Relaxed structures: K0.5Na0.5TaO3/Ba0.5Sr0.5TiO3 on K0.5Ag0.5NbO3(001)

Each layer is strained to the substrate's lattice, and an alloy is one ordered cell. In a superlattice, the layers' middles were held while the interfaces relaxed.

A superlattice of the two layers (Ba5K7Na6O72Sr6Ta13Ti11), relaxed in r2SCAN:
120
Lattice="5.603 0 0 0 5.603 0 0 0 47.4742" pbc="T T T"
O 1.379 1.413 0.028
O 4.224 1.413 0.027
O 1.379 4.19 0.027
O 4.224 4.19 0.028
O 0 0 1.985
Ba 2.801 0 1.988
Sr 0 2.802 1.992
O 2.801 2.802 1.969
Ti 0 0 3.918
O 1.382 1.426 3.946
O 4.221 1.427 3.946
O 1.381 4.176 3.946
O 4.221 4.176 3.946
Ti 2.802 2.801 3.969
O 0 0 5.919
Ba 2.801 0 5.916
Sr 0 2.801 5.919
O 2.802 2.801 5.913
Ti 0 0 7.883
O 1.379 1.422 7.882
O 4.224 1.423 7.883
Ti 2.801 2.801 7.883
O 1.379 4.18 7.882
O 4.224 4.181 7.883
O 0 0 9.853
Ba 2.802 0 9.853
Sr 0 2.802 9.853
O 2.801 2.802 9.853
Ti 0 0 11.824
O 1.379 1.422 11.824
O 4.224 1.423 11.823
Ti 2.801 2.801 11.824
O 1.379 4.18 11.824
O 4.224 4.181 11.824
O 0 0 13.794
Ba 2.801 0 13.794
Sr 0 2.801 13.794
O 2.802 2.801 13.794
Ti 0.001 0 15.762
O 1.379 1.422 15.764
O 4.224 1.422 15.765
Ti 2.802 2.801 15.762
O 1.379 4.181 15.764
O 4.223 4.181 15.765
O 0.001 0 17.736
Sr 0 2.802 17.73
O 2.8 2.802 17.735
Ba 2.802 0 17.76
Ti 0.002 0 19.688
O 1.367 1.434 19.696
O 4.236 1.435 19.695
Ti 2.803 2.801 19.688
O 1.366 4.168 19.696
O 4.236 4.168 19.695
Sr 0 2.801 21.531
K 2.802 0 21.595
O 0 0 21.695
O 2.801 2.801 21.695
Ta 0 0 23.649
O 4.225 1.423 23.65
Ta 2.802 2.801 23.649
O 1.378 1.424 23.651
O 1.378 4.18 23.651
O 4.225 4.18 23.65
K 2.802 0 25.645
O 5.602 0 25.647
O 2.804 2.801 25.647
Na 5.6 2.801 25.696
Ta 0 0 27.628
O 1.388 1.413 27.629
O 4.214 1.413 27.631
Ta 2.802 2.801 27.628
O 1.389 4.19 27.629
O 4.215 4.19 27.63
O 0 0 29.615
K 2.802 0 29.615
O 2.801 2.802 29.616
Na 5.602 2.802 29.623
Ta 0 0 31.599
O 1.389 1.413 31.599
O 4.214 1.413 31.599
Ta 2.801 2.801 31.599
O 1.389 4.19 31.599
O 4.214 4.19 31.599
K 2.801 0 33.583
O 5.602 0 33.583
O 2.802 2.801 33.583
Na 5.602 2.801 33.583
Ta 0 0 35.568
O 1.389 1.413 35.568
O 4.214 1.413 35.568
Ta 2.801 2.801 35.568
O 1.389 4.19 35.567
O 4.214 4.19 35.568
O 0.001 0 37.552
K 2.802 0 37.552
Na 0.001 2.802 37.552
O 2.801 2.802 37.552
Ta 0 0 39.546
O 1.39 1.414 39.534
O 4.213 1.413 39.535
Ta 2.802 2.801 39.523
O 1.39 4.19 39.535
O 4.214 4.189 39.535
O 0.001 0 41.52
K 2.801 0 41.518
Na 0.002 2.801 41.521
O 2.8 2.801 41.514
Ta 5.602 0 43.526
O 1.39 1.413 43.501
O 4.213 1.413 43.501
Ta 2.801 2.801 43.473
O 1.39 4.19 43.501
O 4.213 4.19 43.5
O 0 0 45.496
K 2.801 0 45.498
Na 0 2.802 45.516
O 2.802 2.802 45.472
Ti 0 0 47.403
Ta 2.801 2.801 47.415
